Relaxed structures from a DFT study of Al(CH3)3F adsorbed on Al/Rh-terminated RhAl(110)

They can include metastable forms and reference structures, such as a clean host or a free molecule. Learned potentials proposed many of the starting structures, and made any amorphous part.

A slab (Al33C3FH9Rh32), relaxed in rev-vdW-DF2 with the first 32 atoms held:
78
Lattice="10.3569 0 0 -3.4523 9.7646 0 0 0 25" pbc="T T F"
Rh 0.863 1.221 6
Al 3.452 1.221 6
Rh 6.042 1.221 6
Al 8.631 1.221 6
Al 0 3.662 6
Rh 2.589 3.662 6
Al 5.178 3.662 6
Rh 7.768 3.662 6
Rh -0.863 6.103 6
Al 1.726 6.103 6
Rh 4.315 6.103 6
Al 6.905 6.103 6
Al -1.726 8.544 6
Rh 0.863 8.544 6
Al 3.452 8.544 6
Rh 6.042 8.544 6
Al 0 0 8.114
Rh 2.589 0 8.114
Al 5.178 0 8.114
Rh 7.768 0 8.114
Rh -0.863 2.441 8.114
Al 1.726 2.441 8.114
Rh 4.315 2.441 8.114
Al 6.905 2.441 8.114
Al -1.726 4.882 8.114
Rh 0.863 4.882 8.114
Al 3.452 4.882 8.114
Rh 6.042 4.882 8.114
Rh -2.589 7.324 8.114
Al 0 7.324 8.114
Rh 2.589 7.324 8.114
Al 5.179 7.324 8.114
Rh 0.896 1.199 10.198
Rh 6.032 1.219 10.201
Al 8.628 1.229 10.225
Al -0.005 3.661 10.239
Rh 2.593 3.663 10.178
Rh 7.742 3.679 10.183
Rh -0.867 6.107 10.185
Al 1.727 6.103 10.228
Rh 4.342 6.083 10.179
Al 3.449 8.54 10.239
Rh 6.051 8.537 10.178
Rh 0.835 8.579 10.225
Al 3.449 1.21 10.28
Al 5.181 3.662 10.256
Al 6.904 6.101 10.266
Al -1.723 8.542 10.263
Rh 7.79 0.001 12.225
Rh 9.482 2.442 12.224
Rh 0.859 4.888 12.245
Rh 2.594 7.296 12.214
Rh 4.274 2.407 12.28
Rh -2.589 7.322 12.251
Al 10.323 0.026 12.383
Al 6.9 2.44 12.418
Al 1.688 2.475 12.385
Al 3.45 4.873 12.43
Rh 6.038 4.879 12.38
Al 8.631 4.857 12.419
Al 0.031 7.31 12.385
Al 5.157 7.314 12.405
Rh -0.919 9.744 12.473
Al 1.819 9.707 12.616
Al 3.627 1.216 14.423
F 5.11 0.145 14.516
C 6.062 4.926 14.563
H -1.816 8.347 14.584
C -1.325 9.33 14.671
H 6.748 5.708 14.912
H 6.393 3.958 14.961
H 5.058 5.139 14.954
H 1.397 0.227 15.163
H -0.503 9.117 15.386
C 3.357 2.245 16.063
H 2.368 2.731 16.062
H 4.113 3.04 16.149
H 3.425 1.612 16.962

A slab (Al33C3FH9Rh32), relaxed in rev-vdW-DF2 with the first 32 atoms held:
78
Lattice="10.3569 0 0 -3.4523 9.7646 0 0 0 25" pbc="T T F"
Rh 0.863 1.221 6
Al 3.452 1.221 6
Rh 6.042 1.221 6
Al 8.631 1.221 6
Al 0 3.662 6
Rh 2.589 3.662 6
Al 5.178 3.662 6
Rh 7.768 3.662 6
Rh -0.863 6.103 6
Al 1.726 6.103 6
Rh 4.315 6.103 6
Al 6.905 6.103 6
Al -1.726 8.544 6
Rh 0.863 8.544 6
Al 3.452 8.544 6
Rh 6.042 8.544 6
Al 0 0 8.114
Rh 2.589 0 8.114
Al 5.178 0 8.114
Rh 7.768 0 8.114
Rh -0.863 2.441 8.114
Al 1.726 2.441 8.114
Rh 4.315 2.441 8.114
Al 6.905 2.441 8.114
Al -1.726 4.882 8.114
Rh 0.863 4.882 8.114
Al 3.452 4.882 8.114
Rh 6.042 4.882 8.114
Rh -2.589 7.324 8.114
Al 0 7.324 8.114
Rh 2.589 7.324 8.114
Al 5.179 7.324 8.114
Rh 0.862 1.222 10.182
Rh 6.012 1.232 10.204
Al 8.629 1.222 10.236
Rh 2.611 3.647 10.183
Al 0.001 3.665 10.242
Rh 7.768 3.663 10.188
Rh -0.869 6.105 10.184
Al 1.72 6.098 10.234
Rh 4.32 6.1 10.18
Al 6.907 6.106 10.248
Al -1.727 8.54 10.244
Rh 0.869 8.55 10.204
Al 3.449 8.55 10.243
Rh 6.045 8.541 10.18
Al 3.455 1.213 10.273
Al 5.184 3.665 10.265
Rh 7.774 0.007 12.224
Rh 0.865 4.879 12.237
Rh 2.59 7.305 12.23
Rh -0.876 9.749 12.248
Rh -0.862 2.443 12.251
Rh 6.053 4.9 12.256
Rh 7.765 7.325 12.26
Rh 4.312 2.448 12.372
Al 6.913 2.436 12.385
Al 1.713 2.454 12.386
Al -1.715 4.89 12.449
Al 3.441 4.879 12.396
Al -0.007 7.308 12.425
Al 5.181 7.333 12.421
Al 6.899 9.762 12.435
Al 1.744 9.751 12.639
C 4.183 2.538 14.551
F 1.792 9.616 14.56
H 3.432 1.759 14.789
H 5.211 2.372 14.915
H 3.83 3.468 15.015
H -1.192 9.434 15.584
Al 4.603 0.635 16.024
C -0.58 9.626 16.482
H 6.942 1.515 16.639
H -0.451 8.659 16.995
H 2.287 0.51 17.154
C 6.054 1.188 17.203
H 6.368 0.355 17.853
H 5.754 2.017 17.862

A slab (Al33C3FH9Rh32), relaxed in rev-vdW-DF2 with the first 32 atoms held:
78
Lattice="10.3569 0 0 -3.4523 9.7646 0 0 0 25" pbc="T T F"
Rh 0.863 1.221 6
Al 3.452 1.221 6
Rh 6.042 1.221 6
Al 8.631 1.221 6
Al 0 3.662 6
Rh 2.589 3.662 6
Al 5.178 3.662 6
Rh 7.768 3.662 6
Rh -0.863 6.103 6
Al 1.726 6.103 6
Rh 4.315 6.103 6
Al 6.905 6.103 6
Al -1.726 8.544 6
Rh 0.863 8.544 6
Al 3.452 8.544 6
Rh 6.042 8.544 6
Al 0 0 8.114
Rh 2.589 0 8.114
Al 5.178 0 8.114
Rh 7.768 0 8.114
Rh -0.863 2.441 8.114
Al 1.726 2.441 8.114
Rh 4.315 2.441 8.114
Al 6.905 2.441 8.114
Al -1.726 4.882 8.114
Rh 0.863 4.882 8.114
Al 3.452 4.882 8.114
Rh 6.042 4.882 8.114
Rh -2.589 7.324 8.114
Al 0 7.324 8.114
Rh 2.589 7.324 8.114
Al 5.179 7.324 8.114
Rh 0.873 1.211 10.187
Rh 6.024 1.224 10.214
Al 8.631 1.225 10.231
Al -0.002 3.663 10.239
Rh 2.602 3.656 10.187
Al 5.185 3.667 10.248
Rh 7.768 3.665 10.183
Rh -0.866 6.102 10.183
Al 1.722 6.101 10.231
Rh 4.32 6.102 10.177
Al 6.905 6.103 10.243
Al -1.729 8.536 10.247
Al 3.447 8.548 10.241
Rh 6.044 8.54 10.177
Rh 0.855 8.559 10.214
Al 3.458 1.216 10.27
Rh 7.782 0.007 12.224
Rh -0.86 2.44 12.242
Rh 0.865 4.879 12.242
Rh 2.588 7.308 12.224
Rh 4.316 2.459 12.29
Rh 6.05 4.896 12.251
Rh 7.758 7.311 12.251
Rh -0.879 9.758 12.29
Al 1.695 2.463 12.372
Al 6.932 2.45 12.391
Al 3.448 4.904 12.406
Al 0.001 7.294 12.391
Al 5.175 7.326 12.425
Al 6.883 9.762 12.406
Al -1.719 4.877 12.456
Al 1.764 9.738 12.663
H 2.506 0.316 14.209
H 3.984 2.41 14.208
F 1.802 9.713 14.497
H 5.395 2.965 15.24
H -0.991 8.57 15.244
C 4.369 2.569 15.276
C -0.962 9.67 15.279
H 1.539 0.266 15.699
H 3.709 3.345 15.694
Al 4.235 0.669 15.889
C 5.074 0.08 17.565
H 6.114 0.433 17.639
H 1.635 8.746 17.641
H 4.535 0.462 18.447

A slab (Al33C3FH9Rh32), relaxed in rev-vdW-DF2 with the first 32 atoms held:
78
Lattice="10.3569 0 0 -3.4523 9.7646 0 0 0 25" pbc="T T F"
Rh 0.863 1.221 6
Al 3.452 1.221 6
Rh 6.042 1.221 6
Al 8.631 1.221 6
Al 0 3.662 6
Rh 2.589 3.662 6
Al 5.178 3.662 6
Rh 7.768 3.662 6
Rh -0.863 6.103 6
Al 1.726 6.103 6
Rh 4.315 6.103 6
Al 6.905 6.103 6
Al -1.726 8.544 6
Rh 0.863 8.544 6
Al 3.452 8.544 6
Rh 6.042 8.544 6
Al 0 0 8.114
Rh 2.589 0 8.114
Al 5.178 0 8.114
Rh 7.768 0 8.114
Rh -0.863 2.441 8.114
Al 1.726 2.441 8.114
Rh 4.315 2.441 8.114
Al 6.905 2.441 8.114
Al -1.726 4.882 8.114
Rh 0.863 4.882 8.114
Al 3.452 4.882 8.114
Rh 6.042 4.882 8.114
Rh -2.589 7.324 8.114
Al 0 7.324 8.114
Rh 2.589 7.324 8.114
Al 5.179 7.324 8.114
Rh 0.892 1.209 10.204
Rh 6.043 1.219 10.182
Al 8.633 1.219 10.236
Al 0.004 3.656 10.243
Rh 2.584 3.656 10.204
Al 5.179 3.666 10.244
Rh 7.764 3.664 10.18
Rh -0.868 6.106 10.18
Al 1.732 6.107 10.234
Rh 4.322 6.1 10.184
Al 6.902 6.099 10.248
Al 3.451 8.541 10.242
Rh 6.041 8.542 10.188
Rh 0.841 8.558 10.183
Al 3.45 1.228 10.273
Al -1.732 8.541 10.265
Rh 9.488 2.434 12.225
Rh 4.329 2.457 12.248
Rh 0.862 4.901 12.23
Rh 2.587 7.326 12.237
Rh 6.045 4.88 12.26
Rh 7.756 7.306 12.256
Rh 4.314 9.763 12.251
Al 10.349 0.005 12.384
Al 6.91 2.444 12.435
Al 3.459 4.898 12.426
Al 8.629 4.872 12.422
Al 0.012 7.327 12.396
Al 5.167 7.316 12.449
Rh -0.86 9.758 12.372
Al 1.739 9.752 12.386
Al 1.709 2.455 12.642
F 1.666 2.589 14.563
C -0.729 9.666 14.55
H 3.466 0.688 14.789
H 1.692 0.057 14.911
H -0.367 8.739 15.014
H 4.635 2.747 15.658
Al 2.276 1.788 16.032
C 4 2.549 16.538
H -0.078 0.911 16.593
H 3.863 3.513 17.057
C 0.8 1.232 17.177
H 4.563 1.891 17.218
H 1.084 0.398 17.837
H 0.475 2.061 17.826

A slab (Al33C3FH9Rh32), relaxed in rev-vdW-DF2 with the first 32 atoms held:
78
Lattice="10.3569 0 0 -3.4523 9.7646 0 0 0 25" pbc="T T F"
Rh 0.863 1.221 6
Al 3.452 1.221 6
Rh 6.042 1.221 6
Al 8.631 1.221 6
Al 0 3.662 6
Rh 2.589 3.662 6
Al 5.178 3.662 6
Rh 7.768 3.662 6
Rh -0.863 6.103 6
Al 1.726 6.103 6
Rh 4.315 6.103 6
Al 6.905 6.103 6
Al -1.726 8.544 6
Rh 0.863 8.544 6
Al 3.452 8.544 6
Rh 6.042 8.544 6
Al 0 0 8.114
Rh 2.589 0 8.114
Al 5.178 0 8.114
Rh 7.768 0 8.114
Rh -0.863 2.441 8.114
Al 1.726 2.441 8.114
Rh 4.315 2.441 8.114
Al 6.905 2.441 8.114
Al -1.726 4.882 8.114
Rh 0.863 4.882 8.114
Al 3.452 4.882 8.114
Rh 6.042 4.882 8.114
Rh -2.589 7.324 8.114
Al 0 7.324 8.114
Rh 2.589 7.324 8.114
Al 5.179 7.324 8.114
Rh 0.888 1.202 10.183
Rh 6.032 1.227 10.178
Al 8.64 1.222 10.225
Al 0.001 3.657 10.239
Rh 2.594 3.659 10.185
Rh 7.736 3.686 10.198
Rh -0.863 6.107 10.178
Al 1.725 6.104 10.228
Rh 4.358 6.089 10.225
Al 3.45 8.54 10.239
Rh 6.043 8.534 10.201
Rh 0.835 8.563 10.179
Al 3.45 1.22 10.266
Al 5.176 3.664 10.263
Al 6.895 6.096 10.281
Al -1.727 8.546 10.256
Rh 7.761 0.022 12.224
Rh -0.858 2.43 12.224
Rh 0.869 4.88 12.245
Rh 2.561 7.319 12.214
Rh 4.314 2.442 12.252
Rh 7.749 7.274 12.281
Al 1.702 2.433 12.418
Al 6.94 2.419 12.383
Al -1.682 4.858 12.386
Al 3.429 4.906 12.385
Al -0.008 7.318 12.431
Al 1.725 9.742 12.405
Al -3.452 9.76 12.418
Rh -0.865 9.76 12.38
Rh 6.042 4.823 12.474
Al 5.093 7.392 12.613
Al 6.84 6.271 14.423
F 5.333 7.31 14.512
C 2.61 0.043 14.563
H 5.025 3.515 14.586
C 5.787 4.306 14.673
H 3.108 0.957 14.912
H 1.586 0.023 14.958
H -0.3 8.939 14.958
H 6.654 3.839 15.166
H 5.311 5.009 15.388
H -1.659 5.622 16.068
C 7.891 6.372 16.069
H -1.993 7.362 16.162
H 7.27 6.206 16.964
